Relaxed crystal structures

SrZr2N3 (P-3m1), relaxed in r2SCAN+rVV10:
{"group": "P-3m1", "cell": {"a": 3.31, "c": 8.56}, "sites": [["Sr", "1a", 0, 0, 0], ["N", "2d", "1/3", "2/3", 0.2085], ["Zr", "2d", "2/3", "1/3", 0.3424], ["N", "1b", 0, 0, 0.5]]}

MgZr2N3 (P-3m1), relaxed in r2SCAN+rVV10:
{"group": "P-3m1", "cell": {"a": 3.207, "c": 7.802}, "sites": [["Mg", "1a", 0, 0, 0], ["N", "2d", "1/3", "2/3", 0.1696], ["Zr", "2d", "2/3", "1/3", 0.3267], ["N", "1b", 0, 0, 0.5]]}

Li2Zr2N3 (R-3m), relaxed in r2SCAN+rVV10:
{"group": "R-3m", "cell": {"a": 3.249, "c": 24.327}, "sites": [["Li", "6c", 0, 0, 0.1406], ["Zr", "6c", 0, 0, 0.3885], ["N", "6c", 0, 0, 0.2279], ["N", "3a", 0, 0, 0]]}

YZrN2 (P63/mmc), relaxed in r2SCAN+rVV10:
{"group": "P6_3/mmc", "cell": {"a": 3.29, "c": 11.189}, "sites": [["Y", "2a", 0, 0, 0], ["Zr", "2d", "2/3", "1/3", 0.25], ["N", "4f", "1/3", "2/3", 0.1289]]}

MgZr2N3 (Immm), relaxed in r2SCAN+rVV10:
{"group": "Immm", "cell": {"a": 3.199, "b": 4.487, "c": 9.631}, "sites": [["Mg", "2a", 0, 0, 0], ["Zr", "4i", 0, 0, 0.3368], ["N", "2d", 0.5, 0, 0.5], ["N", "4j", 0.5, 0, 0.1673]]}

Mg2Zr3N5 (C2/m), relaxed in r2SCAN+rVV10:
{"group": "C2/m", "cell": {"a": 10.573, "b": 3.202, "c": 7.822, "beta": 119.93}, "sites": [["Zr", "2a", 0, 0, 0], ["Zr", "4i", 0.4024, 0, 0.5966], ["Mg", "4i", 0.7968, 0, 0.1905], ["N", "2c", 0, 0, 0.5], ["N", "4i", 0.1988, 0, 0.3012], ["N", "4i", 0.4047, 0, 0.1004]]}

Mg4Zr7N11 (C2/m), relaxed in r2SCAN+rVV10:
{"group": "C2/m", "cell": {"a": 10.598, "b": 3.2, "c": 14.921, "beta": 90.43}, "sites": [["Zr", "2a", 0, 0, 0], ["Zr", "4i", 0.5494, 0, 0.8171], ["Mg", "4i", 0.091, 0, 0.6362], ["Zr", "4i", 0.6342, 0, 0.4553], ["Zr", "4i", 0.184, 0, 0.2715], ["Mg", "4i", 0.7274, 0, 0.0866], ["N", "2c", 0, 0, 0.5], ["N", "4i", 0.5459, 0, 0.3178], ["N", "4i", 0.0891, 0, 0.1367], ["N", "4i", 0.6319, 0, 0.9544], ["N", "4i", 0.1828, 0, 0.7729], ["N", "4i", 0.7279, 0, 0.5909]]}

Mg2Zr3N5 (I4/mmm), relaxed in r2SCAN+rVV10:
{"group": "I4/mmm", "cell": {"a": 3.195, "c": 22.398}, "sites": [["Zr", "2a", 0, 0, 0], ["N", "4e", 0, 0, 0.0998], ["Zr", "4e", 0, 0, 0.1933], ["N", "4e", 0, 0, 0.3003], ["Mg", "4e", 0, 0, 0.4023], ["N", "2b", 0, 0, 0.5]]}

Mg3Zr4N7 (I4/mmm), relaxed in r2SCAN+rVV10:
{"group": "I4/mmm", "cell": {"a": 3.194, "c": 31.262}, "sites": [["Mg", "2a", 0, 0, 0], ["N", "4e", 0, 0, 0.0709], ["Mg", "4e", 0, 0, 0.1405], ["N", "4e", 0, 0, 0.2143], ["Zr", "4e", 0, 0, 0.2911], ["N", "4e", 0, 0, 0.3575], ["Zr", "4e", 0, 0, 0.4307], ["N", "2b", 0, 0, 0.5]]}

Mg3Zr4N7 (I4/mmm), relaxed in PBEsol:
{"group": "I4/mmm", "cell": {"a": 3.182, "c": 31.218}, "sites": [["Mg", "2a", 0, 0, 0], ["N", "4e", 0, 0, 0.0709], ["Mg", "4e", 0, 0, 0.1406], ["N", "4e", 0, 0, 0.2145], ["Zr", "4e", 0, 0, 0.2908], ["N", "4e", 0, 0, 0.3573], ["Zr", "4e", 0, 0, 0.4307], ["N", "2b", 0, 0, 0.5]]}

Mg3Zr4N7 (C2/m), relaxed in r2SCAN+rVV10:
{"group": "C2/m", "cell": {"a": 10.127, "b": 4.475, "c": 7.113, "beta": 97.59}, "sites": [["Mg", "2a", 0, 0, 0], ["Zr", "4i", 0.7134, 0, 0.1491], ["Zr", "4i", 0.4282, 0, 0.2897], ["Mg", "4i", 0.1413, 0, 0.4293], ["N", "2b", 0, 0.5, 0], ["N", "4i", 0.2171, 0, 0.1438], ["N", "4i", 0.9232, 0, 0.2824], ["N", "4i", 0.6381, 0, 0.4262]]}

Mg3Zr4N7 (Cmmm), relaxed in r2SCAN+rVV10:
{"group": "Cmmm", "cell": {"a": 31.865, "b": 4.484, "c": 4.474}, "sites": [["Zr", "2a", 0, 0, 0], ["Zr", "2c", 0.5, 0, 0.5], ["N", "2b", 0.5, 0, 0], ["N", "2d", 0, 0, 0.5], ["N", "4g", 0.0705, 0, 0], ["Mg", "4g", 0.1431, 0, 0], ["N", "4g", 0.2168, 0, 0], ["Zr", "4g", 0.2856, 0, 0], ["N", "4g", 0.3552, 0, 0], ["Mg", "4g", 0.4265, 0, 0], ["Zr", "4h", 0.0723, 0, 0.5], ["N", "4h", 0.1413, 0, 0.5], ["Mg", "4h", 0.2141, 0, 0.5], ["N", "4h", 0.2883, 0, 0.5], ["Zr", "4h", 0.3568, 0, 0.5], ["N", "4h", 0.4277, 0, 0.5]]}

Mg3Zr4N7 (Cmmm), relaxed in PBEsol:
{"group": "Cmmm", "cell": {"a": 31.766, "b": 4.471, "c": 4.461}, "sites": [["Zr", "2a", 0, 0, 0], ["Zr", "2c", 0.5, 0, 0.5], ["N", "2b", 0.5, 0, 0], ["N", "2d", 0, 0, 0.5], ["N", "4g", 0.0702, 0, 0], ["Mg", "4g", 0.1431, 0, 0], ["N", "4g", 0.2168, 0, 0], ["Zr", "4g", 0.2857, 0, 0], ["N", "4g", 0.3552, 0, 0], ["Mg", "4g", 0.4266, 0, 0], ["Zr", "4h", 0.0721, 0, 0.5], ["N", "4h", 0.1411, 0, 0.5], ["Mg", "4h", 0.2141, 0, 0.5], ["N", "4h", 0.2884, 0, 0.5], ["Zr", "4h", 0.3569, 0, 0.5], ["N", "4h", 0.4278, 0, 0.5]]}
